Relaxed structures from a DFT study of In on Ga's site at the threading edge (a-type) dislocation in GaN (P63mc)

They can include metastable forms and reference structures, such as a clean host or a free molecule. Learned potentials proposed many of the starting structures, and made any amorphous part.

The defect in the dipole's cell (Ga339InN340, charge +2, net moment 2 μB), relaxed in r2SCAN:
680
Lattice="27.1054 0 -0.0001 1.511 27.6512 -0.0001 0 0 10.3674" pbc="T T T"
Ga 5.996 2.118 -0.001
Ga 4.133 4.718 0.009
Ga 7.855 4.736 0.01
Ga 24.168 9.843 0
Ga 27.199 10.04 0.001
Ga 11.893 10.13 0
Ga 3.007 10.39 -0.001
Ga 8.978 10.433 0
Ga 19.518 12.532 0.002
Ga 22.581 12.554 0.002
Ga 16.49 12.678 -0.001
Ga 25.595 12.752 0
Ga 4.45 13.284 0
Ga 7.519 13.305 0.001
Ga 21.038 15.245 0.005
Ga 18.035 15.394 0.005
Ga 24.035 15.441 0.005
Ga 15.067 15.652 -0.001
Ga 26.991 15.758 0
Ga 12.075 15.862 -0.001
Ga 2.899 15.979 0
Ga 9.048 16.022 0
Ga 5.971 16.065 0
Ga 19.609 18.05 0.03
Ga 22.45 18.076 0.029
Ga 16.694 18.4 0.003
Ga 25.364 18.464 0.003
Ga 13.678 18.603 0.002
Ga 1.291 18.685 0.003
Ga 4.387 18.801 0
Ga 7.507 18.822 0
Ga 10.615 18.751 0
Ga 18.611 21.119 0.02
Ga 23.448 21.148 0.02
Ga 15.469 21.305 0.009
Ga 26.604 21.354 0.009
Ga 2.694 21.5 0
Ga 12.298 21.457 0
Ga 17.455 23.917 0.009
Ga 24.617 23.94 0.009
Ga 14.106 24.097 0.001
Ga 27.986 24.123 0.002
Ga 22.727 26.52 -0.001
Ga 15.926 26.676 0.001
Ga 26.155 26.682 0.001
Ga 2.455 26.856 0
Ga 12.542 26.851 0
N 2.103 7.361 1.95
N 5.208 7.798 1.934
N 6.785 7.81 1.935
N 17.976 9.811 1.943
N 21.078 9.774 1.942
N 24.174 9.854 1.942
N 14.902 9.951 1.945
N 11.873 10.144 1.944
N 27.216 10.051 1.942
N 3.037 10.378 1.925
N 8.941 10.422 1.925
N 5.988 10.656 1.91
N 19.526 12.554 1.936
N 22.575 12.576 1.935
N 16.501 12.699 1.94
N 25.584 12.771 1.938
N 13.507 12.913 1.942
N 1.437 13.067 1.936
N 10.533 13.137 1.937
N 4.438 13.297 1.93
N 7.527 13.319 1.931
N 21.037 15.285 1.922
N 18.044 15.422 1.936
N 24.025 15.467 1.936
N 15.081 15.68 1.943
N 26.975 15.781 1.94
N 12.086 15.88 1.941
N 2.887 15.993 1.938
N 9.058 16.035 1.939
N 5.97 16.073 1.938
N 19.572 18.1 1.93
N 22.487 18.12 1.928
N 16.686 18.434 1.942
N 25.37 18.494 1.94
N 13.678 18.621 1.944
N 1.291 18.698 1.943
N 4.386 18.806 1.943
N 7.51 18.825 1.944
N 10.619 18.761 1.944
N 19.521 1.53 1.961
N 16.188 1.589 1.964
N 22.861 1.576 1.964
N 26.256 1.731 1.963
N 12.813 1.75 1.963
N 2.564 1.916 1.965
N 9.418 1.931 1.966
N 5.995 2.094 1.975
N 17.88 4.277 1.957
N 21.165 4.263 1.957
N 24.476 4.336 1.959
N 14.583 4.372 1.959
N 0.735 4.498 1.964
N 11.238 4.538 1.965
N 4.172 4.71 1.977
N 7.815 4.73 1.978
N 19.524 7.006 1.95
N 22.736 7.028 1.951
N 16.319 7.072 1.951
N 25.962 7.143 1.952
N 13.113 7.212 1.953
N 9.882 7.415 1.951
N 18.553 21.151 1.954
N 23.499 21.174 1.954
N 15.464 21.303 1.959
N 26.606 21.348 1.958
N 2.694 21.491 1.952
N 9.109 21.544 1.951
N 12.3 21.454 1.952
N 5.904 21.558 1.951
N 17.495 23.887 1.976
N 24.576 23.904 1.975
N 14.119 24.071 1.961
N 27.974 24.092 1.961
N 4.207 24.233 1.959
N 10.8 24.219 1.959
N 7.507 24.277 1.958
N 19.349 26.457 1.973
N 22.716 26.457 1.973
N 15.932 26.642 1.965
N 26.15 26.642 1.964
N 2.451 26.823 1.962
N 12.547 26.823 1.963
N 5.834 26.976 1.965
N 9.177 26.976 1.965
N 21.031 23.617 2.128
Ga 19.908 19.94 2.465
Ga 22.147 19.959 2.466
Ga 17.848 0.676 2.589
Ga 21.194 0.675 2.589
Ga 14.468 0.831 2.592
Ga 24.589 0.829 2.592
Ga 0.891 1.005 2.593
Ga 11.082 1.008 2.593
Ga 4.309 1.174 2.592
Ga 7.68 1.175 2.592
Ga 16.216 3.438 2.59
Ga 19.52 3.379 2.589
Ga 22.831 3.423 2.59
Ga 12.882 3.589 2.592
Ga 26.185 3.566 2.592
Ga 2.48 3.747 2.6
Ga 9.502 3.765 2.6
Ga 5.996 3.962 2.607
Ga 17.907 6.119 2.589
Ga 21.135 6.104 2.589
Ga 14.685 6.215 2.59
Ga 24.374 6.174 2.59
Ga 0.526 6.329 2.593
Ga 11.452 6.375 2.593
Ga 3.798 6.513 2.606
Ga 8.196 6.536 2.606
Ga 19.519 8.842 2.591
Ga 16.4 8.911 2.592
Ga 22.65 8.863 2.592
Ga 25.758 8.977 2.594
Ga 13.323 9.055 2.594
Ga 1.699 9.187 2.601
Ga 10.294 9.248 2.6
Ga 4.607 9.574 2.607
Ga 7.384 9.593 2.608
Ga 17.977 11.64 2.592
Ga 21.057 11.599 2.591
Ga 24.133 11.683 2.592
Ga 14.942 11.793 2.592
Ga 27.154 11.893 2.592
Ga 11.946 11.997 2.592
Ga 3.007 12.206 2.595
Ga 8.975 12.251 2.594
Ga 5.989 12.423 2.598
Ga 19.509 14.366 2.59
Ga 22.577 14.387 2.59
Ga 16.492 14.529 2.591
Ga 25.588 14.6 2.591
Ga 13.519 14.761 2.59
Ga 1.442 14.9 2.591
Ga 10.528 14.972 2.591
Ga 4.448 15.106 2.594
Ga 7.508 15.128 2.593
Ga 21.037 17.075 2.579
Ga 18.044 17.239 2.59
Ga 24.026 17.283 2.589
Ga 15.118 17.526 2.59
Ga 26.949 17.617 2.591
Ga 12.107 17.718 2.59
Ga 2.869 17.816 2.592
Ga 5.955 17.896 2.591
Ga 9.05 17.86 2.591
Ga 16.947 20.257 2.6
Ga 25.116 20.31 2.6
Ga 1.142 20.522 2.591
Ga 13.832 20.453 2.59
Ga 4.319 20.633 2.589
Ga 10.68 20.591 2.588
Ga 7.504 20.655 2.589
Ga 19.133 22.914 2.627
Ga 22.932 22.936 2.627
Ga 15.738 23.128 2.587
Ga 26.341 23.167 2.587
Ga 2.577 23.32 2.588
Ga 12.419 23.286 2.588
Ga 5.869 23.391 2.588
Ga 9.14 23.378 2.588
Ga 21.031 25.549 2.616
Ga 17.59 25.726 2.591
Ga 24.481 25.74 2.591
Ga 14.196 25.905 2.591
Ga 27.896 25.922 2.591
Ga 4.173 26.07 2.59
Ga 7.506 26.117 2.59
Ga 10.832 26.059 2.59
N 17.91 6.125 4.542
N 21.129 6.111 4.542
N 14.705 6.217 4.542
N 24.353 6.182 4.542
N 0.455 6.325 4.541
N 11.527 6.366 4.542
N 3.571 6.495 4.527
N 8.428 6.516 4.529
N 19.516 8.838 4.535
N 16.4 8.902 4.535
N 22.646 8.859 4.535
N 13.337 9.04 4.535
N 25.746 8.967 4.534
N 1.668 9.166 4.534
N 10.328 9.223 4.536
N 4.542 9.54 4.509
N 7.451 9.558 4.51
N 17.966 11.626 4.53
N 21.057 11.588 4.53
N 24.144 11.668 4.53
N 14.935 11.778 4.533
N 27.162 11.879 4.532
N 11.939 11.976 4.535
N 3.007 12.193 4.524
N 8.977 12.236 4.525
N 5.99 12.377 4.515
N 19.5 14.341 4.522
N 22.589 14.363 4.522
N 16.49 14.521 4.53
N 25.594 14.593 4.529
N 13.514 14.743 4.535
N 1.447 14.888 4.53
N 10.521 14.957 4.531
N 4.454 15.086 4.527
N 7.5 15.107 4.527
N 21.039 17.001 4.497
N 18.079 17.24 4.523
N 23.995 17.286 4.523
N 15.143 17.515 4.538
N 26.925 17.61 4.536
N 12.115 17.707 4.537
N 2.86 17.807 4.535
N 9.047 17.849 4.535
N 5.95 17.887 4.534
N 20.246 19.856 4.534
N 21.814 19.868 4.535
N 13.891 20.449 4.548
N 28.191 20.521 4.547
N 4.3 20.636 4.543
N 10.696 20.59 4.544
N 7.502 20.657 4.542
N 5.866 23.405 4.548
N 9.141 23.39 4.549
N 17.843 0.7 4.557
N 21.199 0.701 4.556
N 14.466 0.854 4.555
N 24.59 0.857 4.555
N 0.892 1.037 4.556
N 11.08 1.035 4.557
N 4.315 1.211 4.562
N 7.674 1.21 4.562
N 19.519 3.395 4.55
N 22.831 3.444 4.55
N 16.215 3.456 4.551
N 12.885 3.606 4.552
N 26.181 3.588 4.552
N 2.475 3.771 4.562
N 9.508 3.785 4.563
N 5.996 4.031 4.579
N 17.119 20.247 4.557
N 24.949 20.303 4.556
N 19.187 22.934 4.595
N 22.88 22.957 4.594
N 15.765 23.133 4.554
N 26.316 23.177 4.553
N 2.565 23.335 4.551
N 12.429 23.296 4.551
N 21.032 25.584 4.593
N 17.595 25.742 4.559
N 24.476 25.76 4.558
N 14.199 25.925 4.555
N 27.891 25.947 4.555
N 4.175 26.098 4.555
N 7.506 26.139 4.554
N 10.829 26.083 4.555
Ga 4.882 7.721 5.099
Ga 7.115 7.739 5.101
Ga 19.648 18.093 5.143
Ga 22.414 18.112 5.145
Ga 16.185 1.615 5.181
Ga 19.52 1.553 5.181
Ga 22.863 1.606 5.181
Ga 12.816 1.771 5.182
Ga 26.251 1.757 5.182
Ga 2.558 1.936 5.184
Ga 9.424 1.948 5.184
Ga 5.996 2.119 5.182
Ga 17.881 4.291 5.179
Ga 21.162 4.278 5.179
Ga 14.591 4.385 5.178
Ga 24.466 4.353 5.179
Ga 0.711 4.507 5.178
Ga 11.262 4.544 5.178
Ga 4.125 4.728 5.188
Ga 7.864 4.746 5.188
Ga 19.522 7.009 5.179
Ga 22.72 7.031 5.179
Ga 16.333 7.072 5.178
Ga 25.911 7.144 5.178
Ga 13.166 7.209 5.177
Ga 1.946 7.351 5.184
Ga 10.043 7.402 5.184
Ga 17.973 9.8 5.182
Ga 21.074 9.765 5.182
Ga 24.166 9.844 5.183
Ga 14.91 9.94 5.181
Ga 27.194 10.043 5.184
Ga 11.897 10.131 5.183
Ga 3.009 10.381 5.182
Ga 8.974 10.423 5.182
Ga 5.99 10.588 5.172
Ga 19.518 12.531 5.183
Ga 22.581 12.554 5.183
Ga 16.494 12.685 5.181
Ga 25.59 12.759 5.182
Ga 13.501 12.895 5.181
Ga 1.443 13.059 5.182
Ga 10.529 13.128 5.182
Ga 4.45 13.275 5.183
Ga 7.517 13.296 5.183
Ga 21.038 15.24 5.181
Ga 18.05 15.41 5.177
Ga 24.02 15.456 5.177
Ga 15.075 15.66 5.182
Ga 26.983 15.766 5.182
Ga 12.079 15.864 5.183
Ga 2.896 15.978 5.184
Ga 9.048 16.02 5.184
Ga 5.97 16.063 5.183
Ga 16.724 18.412 5.186
Ga 25.336 18.476 5.187
Ga 13.694 18.605 5.185
Ga 1.277 18.686 5.185
Ga 4.381 18.801 5.184
Ga 7.507 18.821 5.183
Ga 10.621 18.75 5.184
Ga 18.847 21.101 5.163
Ga 23.213 21.126 5.162
Ga 15.554 21.295 5.17
Ga 26.521 21.344 5.17
Ga 2.668 21.496 5.181
Ga 9.114 21.547 5.181
Ga 12.326 21.454 5.18
Ga 5.897 21.564 5.181
Ga 21.032 23.705 5.203
Ga 17.501 23.903 5.185
Ga 24.571 23.924 5.186
Ga 14.127 24.086 5.181
Ga 27.966 24.112 5.182
Ga 10.8 24.234 5.181
Ga 4.205 24.25 5.181
Ga 7.507 24.29 5.181
Ga 19.335 26.5 5.185
Ga 22.729 26.502 5.185
Ga 15.932 26.667 5.184
Ga 26.149 26.672 5.184
Ga 2.45 26.85 5.183
Ga 12.547 26.845 5.183
Ga 5.837 26.997 5.182
Ga 9.174 26.996 5.182
N 19.521 1.527 7.147
N 16.187 1.59 7.146
N 22.863 1.577 7.146
N 12.813 1.749 7.147
N 26.256 1.73 7.146
N 17.88 4.276 7.141
N 21.165 4.262 7.14
N 24.476 4.336 7.142
N 14.582 4.372 7.143
N 0.735 4.496 7.146
N 11.238 4.537 7.147
N 19.524 7.005 7.134
N 22.736 7.026 7.135
N 16.319 7.071 7.135
N 25.962 7.142 7.137
N 13.114 7.212 7.138
N 2.104 7.36 7.143
N 9.881 7.413 7.144
N 5.214 7.801 7.149
N 17.975 9.809 7.127
N 21.078 9.771 7.126
N 24.174 9.852 7.126
N 14.903 9.951 7.128
N 11.874 10.144 7.129
N 27.215 10.052 7.127
N 3.037 10.379 7.112
N 8.942 10.422 7.112
N 5.988 10.659 7.089
N 19.525 12.547 7.118
N 22.575 12.568 7.118
N 16.503 12.7 7.122
N 25.581 12.772 7.121
N 13.509 12.914 7.126
N 1.435 13.069 7.12
N 10.533 13.138 7.121
N 4.436 13.3 7.113
N 7.527 13.321 7.114
N 21.037 15.265 7.105
N 18.053 15.417 7.111
N 24.015 15.464 7.111
N 15.087 15.682 7.126
N 26.969 15.783 7.124
N 12.089 15.881 7.125
N 2.883 15.994 7.121
N 9.059 16.036 7.122
N 5.969 16.074 7.122
N 19.609 18.075 7.075
N 22.446 18.1 7.077
N 16.706 18.432 7.129
N 25.348 18.493 7.128
N 13.687 18.622 7.127
N 1.281 18.699 7.126
N 4.383 18.806 7.127
N 7.51 18.825 7.127
N 10.623 18.761 7.127
N 18.67 21.117 7.099
N 23.391 21.143 7.098
N 15.476 21.313 7.121
N 26.596 21.358 7.12
N 2.69 21.492 7.131
N 9.11 21.544 7.133
N 12.305 21.455 7.132
N 5.903 21.558 7.133
N 17.487 23.878 7.146
N 24.585 23.896 7.145
N 14.118 24.071 7.142
N 27.975 24.091 7.142
N 4.207 24.232 7.141
N 10.8 24.219 7.141
N 7.507 24.277 7.141
N 15.932 26.638 7.149
N 26.15 26.639 7.148
N 2.451 26.823 7.146
N 12.546 26.823 7.146
N 5.834 26.976 7.148
N 9.177 26.976 7.149
N 2.565 1.917 7.151
N 9.418 1.932 7.151
N 5.995 2.094 7.159
N 4.172 4.713 7.159
N 7.815 4.732 7.16
N 6.779 7.812 7.151
N 21.032 23.63 7.204
N 19.336 26.463 7.151
N 22.729 26.464 7.151
Ga 17.844 0.679 7.776
Ga 21.198 0.678 7.776
Ga 14.468 0.831 7.774
Ga 24.59 0.828 7.775
Ga 0.892 1.007 7.776
Ga 11.081 1.009 7.776
Ga 4.31 1.174 7.775
Ga 7.68 1.176 7.774
Ga 16.215 3.439 7.773
Ga 19.52 3.379 7.773
Ga 22.832 3.424 7.773
Ga 12.881 3.589 7.774
Ga 26.186 3.566 7.775
Ga 2.483 3.752 7.779
Ga 9.499 3.77 7.779
Ga 5.996 3.964 7.781
Ga 17.907 6.119 7.773
Ga 21.135 6.103 7.773
Ga 14.684 6.215 7.773
Ga 24.375 6.174 7.773
Ga 0.53 6.328 7.77
Ga 11.449 6.374 7.769
Ga 3.825 6.529 7.771
Ga 8.17 6.551 7.772
Ga 19.518 8.84 7.775
Ga 16.399 8.91 7.776
Ga 22.651 8.861 7.776
Ga 25.759 8.976 7.777
Ga 13.322 9.055 7.776
Ga 1.7 9.186 7.779
Ga 10.293 9.247 7.779
Ga 4.611 9.56 7.761
Ga 7.379 9.579 7.761
Ga 17.976 11.636 7.776
Ga 21.057 11.594 7.776
Ga 24.134 11.679 7.776
Ga 14.943 11.793 7.775
Ga 27.153 11.894 7.775
Ga 11.946 11.998 7.774
Ga 3.007 12.206 7.773
Ga 8.974 12.25 7.773
Ga 5.988 12.422 7.773
Ga 19.507 14.35 7.778
Ga 22.579 14.372 7.778
Ga 16.493 14.526 7.774
Ga 25.586 14.598 7.774
Ga 13.521 14.762 7.773
Ga 1.439 14.901 7.774
Ga 10.529 14.973 7.774
Ga 4.447 15.108 7.776
Ga 7.508 15.129 7.775
Ga 21.035 17.025 7.784
Ga 18.04 17.21 7.778
Ga 24.028 17.256 7.779
Ga 15.12 17.524 7.777
Ga 26.945 17.616 7.778
Ga 12.11 17.719 7.774
Ga 2.865 17.818 7.775
Ga 5.954 17.897 7.774
Ga 9.051 17.861 7.774
Ga 16.912 20.263 7.772
Ga 25.15 20.319 7.772
Ga 1.143 20.524 7.769
Ga 13.831 20.455 7.768
Ga 4.318 20.634 7.77
Ga 10.681 20.592 7.77
Ga 7.504 20.655 7.771
Ga 19.11 22.917 7.767
Ga 22.957 22.939 7.767
Ga 15.729 23.135 7.775
Ga 26.351 23.175 7.775
Ga 2.579 23.321 7.771
Ga 12.416 23.287 7.771
Ga 5.87 23.391 7.771
Ga 9.139 23.378 7.771
Ga 21.032 25.58 7.761
Ga 17.588 25.723 7.776
Ga 24.484 25.737 7.776
Ga 14.194 25.906 7.774
Ga 27.898 25.923 7.774
Ga 4.174 26.07 7.773
Ga 7.506 26.117 7.773
Ga 10.831 26.059 7.773
Ga 19.627 19.745 7.877
Ga 22.435 19.771 7.878
N 17.834 0.717 9.742
N 21.207 0.718 9.742
N 14.462 0.861 9.738
N 24.594 0.865 9.737
N 0.896 1.044 9.74
N 11.077 1.041 9.74
N 4.316 1.214 9.745
N 7.673 1.214 9.745
N 19.519 3.4 9.734
N 16.211 3.462 9.734
N 22.835 3.451 9.734
N 12.881 3.61 9.736
N 26.185 3.592 9.735
N 2.482 3.781 9.745
N 9.501 3.795 9.745
N 17.909 6.127 9.726
N 21.13 6.114 9.726
N 14.7 6.219 9.726
N 24.358 6.184 9.726
N 0.467 6.324 9.722
N 11.514 6.364 9.723
N 3.63 6.504 9.716
N 8.367 6.525 9.717
N 19.516 8.839 9.719
N 16.399 8.902 9.719
N 22.648 8.86 9.719
N 13.331 9.038 9.719
N 25.751 8.966 9.718
N 1.681 9.165 9.717
N 10.316 9.222 9.718
N 4.564 9.558 9.687
N 7.431 9.577 9.687
N 17.967 11.625 9.715
N 21.058 11.589 9.714
N 24.145 11.668 9.714
N 14.93 11.773 9.716
N 27.169 11.873 9.715
N 11.934 11.972 9.718
N 3.014 12.191 9.706
N 8.972 12.236 9.707
N 5.99 12.393 9.694
N 19.499 14.344 9.708
N 22.591 14.365 9.707
N 16.48 14.509 9.712
N 25.604 14.581 9.711
N 13.507 14.737 9.717
N 1.455 14.882 9.713
N 10.517 14.955 9.714
N 4.456 15.089 9.709
N 7.501 15.11 9.71
N 21.038 17.024 9.692
N 18.049 17.21 9.702
N 24.023 17.257 9.702
N 15.119 17.502 9.719
N 26.949 17.597 9.717
N 12.104 17.703 9.719
N 2.869 17.805 9.717
N 9.045 17.849 9.718
N 5.953 17.887 9.717
N 19.801 19.811 9.7
N 22.257 19.838 9.7
N 16.96 20.243 9.721
N 25.108 20.301 9.72
N 13.841 20.448 9.725
N 1.135 20.521 9.724
N 4.315 20.636 9.724
N 10.68 20.59 9.725
N 7.502 20.657 9.725
N 19.023 22.888 9.715
N 23.045 22.914 9.714
N 15.725 23.139 9.742
N 26.355 23.184 9.741
N 2.579 23.339 9.734
N 12.415 23.3 9.735
N 5.869 23.407 9.732
N 9.138 23.392 9.732
N 21.032 25.682 9.716
N 17.588 25.752 9.744
N 24.485 25.771 9.743
N 14.192 25.934 9.738
N 27.899 25.956 9.738
N 4.178 26.102 9.738
N 7.506 26.142 9.737
N 10.826 26.087 9.738
N 5.996 4.035 9.76
In 21.03 23.6 10.337
Ga 16.181 1.623 10.366
Ga 19.52 1.559 10.363
Ga 22.867 1.614 10.366
Ga 12.814 1.775 10.366
Ga 26.254 1.761 10.366
Ga 2.561 1.941 10.366
Ga 9.422 1.952 10.366
Ga 17.88 4.293 10.363
Ga 21.163 4.281 10.363
Ga 14.589 4.388 10.362
Ga 24.469 4.356 10.363
Ga 0.714 4.506 10.364
Ga 11.26 4.542 10.363
Ga 19.522 7.009 10.363
Ga 22.722 7.032 10.363
Ga 16.331 7.072 10.362
Ga 25.916 7.144 10.362
Ga 13.161 7.209 10.361
Ga 1.947 7.349 10.364
Ga 10.043 7.401 10.364
Ga 4.799 7.806 10.354
Ga 7.197 7.826 10.356
Ga 17.972 9.799 10.366
Ga 21.075 9.765 10.366
Ga 14.906 9.937 10.365
Ga 5.991 10.627 10.365
Ga 13.497 12.891 10.365
Ga 1.446 13.057 10.365
Ga 10.527 13.128 10.366
Ga 9.107 21.549 10.366
Ga 5.903 21.566 10.366
Ga 10.793 24.238 10.366
Ga 4.212 24.255 10.366
Ga 7.506 24.293 10.366
Ga 19.338 26.517 10.366
Ga 5.838 27 10.366
Ga 9.173 26.999 10.366
